Relaxed crystal structures

CoPt3Bi8 (P2/m), relaxed in r2SCAN+rVV10:
{"group": "P2/m", "cell": {"a": 5.605, "b": 4.049, "c": 13.453, "beta": 90.16}, "sites": [["Co", "1a", 0, 0, 0], ["Pt", "1c", 0, 0, 0.5], ["Pt", "2n", 0.4996, 0.5, 0.7547], ["Bi", "2m", 0.2071, 0, 0.686], ["Bi", "2m", 0.2126, 0, 0.1698], ["Bi", "2n", 0.2691, 0.5, 0.9371], ["Bi", "2n", 0.2884, 0.5, 0.4294]]}

Ti3NbO8 (P2/m), relaxed in r2SCAN+rVV10:
{"group": "P2/m", "cell": {"a": 4.649, "b": 2.968, "c": 9.304, "beta": 90.53}, "sites": [["Ti", "1a", 0, 0, 0], ["Ti", "2n", 0.4956, 0.5, 0.7595], ["Nb", "1c", 0, 0, 0.5], ["O", "2m", 0.2992, 0, 0.6551], ["O", "2m", 0.3091, 0, 0.1493], ["O", "2n", 0.1914, 0.5, 0.9025], ["O", "2n", 0.211, 0.5, 0.397]]}

CoPd3Bi8 (P2/m), relaxed in r2SCAN+rVV10:
{"group": "P2/m", "cell": {"a": 5.667, "b": 3.942, "c": 13.586, "beta": 89.93}, "sites": [["Co", "1a", 0, 0, 0], ["Pd", "1c", 0, 0, 0.5], ["Pd", "2n", 0.4993, 0.5, 0.7559], ["Bi", "2m", 0.2049, 0, 0.6836], ["Bi", "2m", 0.205, 0, 0.1691], ["Bi", "2n", 0.2715, 0.5, 0.9365], ["Bi", "2n", 0.2947, 0.5, 0.4275]]}

RhPt3Bi8 (P2/m), relaxed in r2SCAN+rVV10:
{"group": "P2/m", "cell": {"a": 5.645, "b": 4.074, "c": 13.562, "beta": 90.06}, "sites": [["Rh", "1a", 0, 0, 0], ["Pt", "1c", 0, 0, 0.5], ["Pt", "2n", 0.4992, 0.5, 0.7512], ["Bi", "2m", 0.2087, 0, 0.6838], ["Bi", "2m", 0.2152, 0, 0.1769], ["Bi", "2n", 0.2812, 0.5, 0.9334], ["Bi", "2n", 0.2876, 0.5, 0.4311]]}

RhPt3Sb8 (P2/m), relaxed in r2SCAN+rVV10:
{"group": "P2/m", "cell": {"a": 5.345, "b": 4.003, "c": 13.011, "beta": 90.05}, "sites": [["Rh", "1a", 0, 0, 0], ["Pt", "1c", 0, 0, 0.5], ["Pt", "2n", 0.4995, 0.5, 0.7504], ["Sb", "2m", 0.2067, 0, 0.6859], ["Sb", "2m", 0.2117, 0, 0.1795], ["Sb", "2n", 0.2847, 0.5, 0.9355], ["Sb", "2n", 0.29, 0.5, 0.4336]]}

RhPd3Sb8 (P2/m), relaxed in r2SCAN+rVV10:
{"group": "P2/m", "cell": {"a": 5.372, "b": 3.967, "c": 13.083, "beta": 90.01}, "sites": [["Rh", "1a", 0, 0, 0], ["Pd", "1c", 0, 0, 0.5], ["Pd", "2n", 0.499, 0.5, 0.7511], ["Sb", "2m", 0.2043, 0, 0.6847], ["Sb", "2m", 0.2089, 0, 0.1788], ["Sb", "2n", 0.2855, 0.5, 0.9353], ["Sb", "2n", 0.2927, 0.5, 0.4325]]}

RhPd3Bi8 (P2/m), relaxed in r2SCAN+rVV10:
{"group": "P2/m", "cell": {"a": 5.667, "b": 4.007, "c": 13.677, "beta": 89.9}, "sites": [["Rh", "1a", 0, 0, 0], ["Pd", "1c", 0, 0, 0.5], ["Pd", "2n", 0.4992, 0.5, 0.7518], ["Bi", "2m", 0.2078, 0, 0.6813], ["Bi", "2m", 0.2097, 0, 0.1764], ["Bi", "2n", 0.2832, 0.5, 0.9326], ["Bi", "2n", 0.2914, 0.5, 0.4294]]}
